Relaxed structures: MnNiF6

In MnNiF6, every Ni atom was replaced by Ti, Fe or Co. Each began in the structure of MnNiF6, and the atoms and the lattice relaxed within its symmetry.

MnNiF6 (R-3), spin-polarized, relaxed in revPBE0 (VASP):
{"group": "R-3", "cell": {"a": 5.164, "c": 13.246}, "sites": [["F", "18f", 0.0196, 0.4158, 0.2458], ["Mn", "3b", 0, 0, 0.5], ["Ni", "3a", 0, 0, 0]]}

MnFeF6 (R-3), spin-polarized, not the ground state, unstable to distortion according to a learned potential, relaxed in r2SCAN (our DFT code):
{"group": "R-3", "cell": {"a": 5.189, "c": 13.376}, "sites": [["F", "18f", 0.0021, 0.5941, 0.7494], ["Fe", "3a", 0, 0, 0], ["Mn", "3b", 0, 0, 0.5]]}

MnCoF6 (R-3), spin-polarized, not the ground state, relaxed in r2SCAN (our DFT code):
{"group": "R-3", "cell": {"a": 4.99, "c": 13.157}, "sites": [["Co", "3a", 0, 0, 0], ["F", "18f", 0.0186, 0.3892, 0.2465], ["Mn", "3b", 0, 0, 0.5]]}

MnCoF6 (R-3), spin-polarized, not the ground state, relaxed in revPBE0 (VASP):
{"group": "R-3", "cell": {"a": 5.242, "c": 13.365}, "sites": [["Co", "3a", 0, 0, 0], ["F", "18f", 0.0213, 0.4254, 0.2452], ["Mn", "3b", 0, 0, 0.5]]}

MnTiF6 (R-3), held on the lattice of MnNiF6, spin-polarized, relaxed in r2SCAN (our DFT code):
{"group": "R-3", "cell": {"a": 4.904, "c": 13.15}, "sites": [["F", "18f", 0.006, 0.3157, 0.9195], ["Mn", "3b", 0, 0, 0.5], ["Ti", "3a", 0, 0, 0]]}

MnTiF6 (R-3), held on the lattice of MnNiF6, spin-polarized, relaxed in PBEsol (our DFT code):
{"group": "R-3", "cell": {"a": 4.949, "c": 13.05}, "sites": [["F", "18f", 0.0023, 0.6903, 0.081], ["Mn", "3b", 0, 0, 0.5], ["Ti", "3a", 0, 0, 0]]}

MnTiF6 (R-3), held on the lattice of MnNiF6, spin-polarized, relaxed in HSE06 (our DFT code):
{"group": "R-3", "cell": {"a": 5.068, "c": 13.15}, "sites": [["F", "18f", 0.011, 0.3067, 0.08], ["Mn", "3b", 0, 0, 0.5], ["Ti", "3a", 0, 0, 0]]}
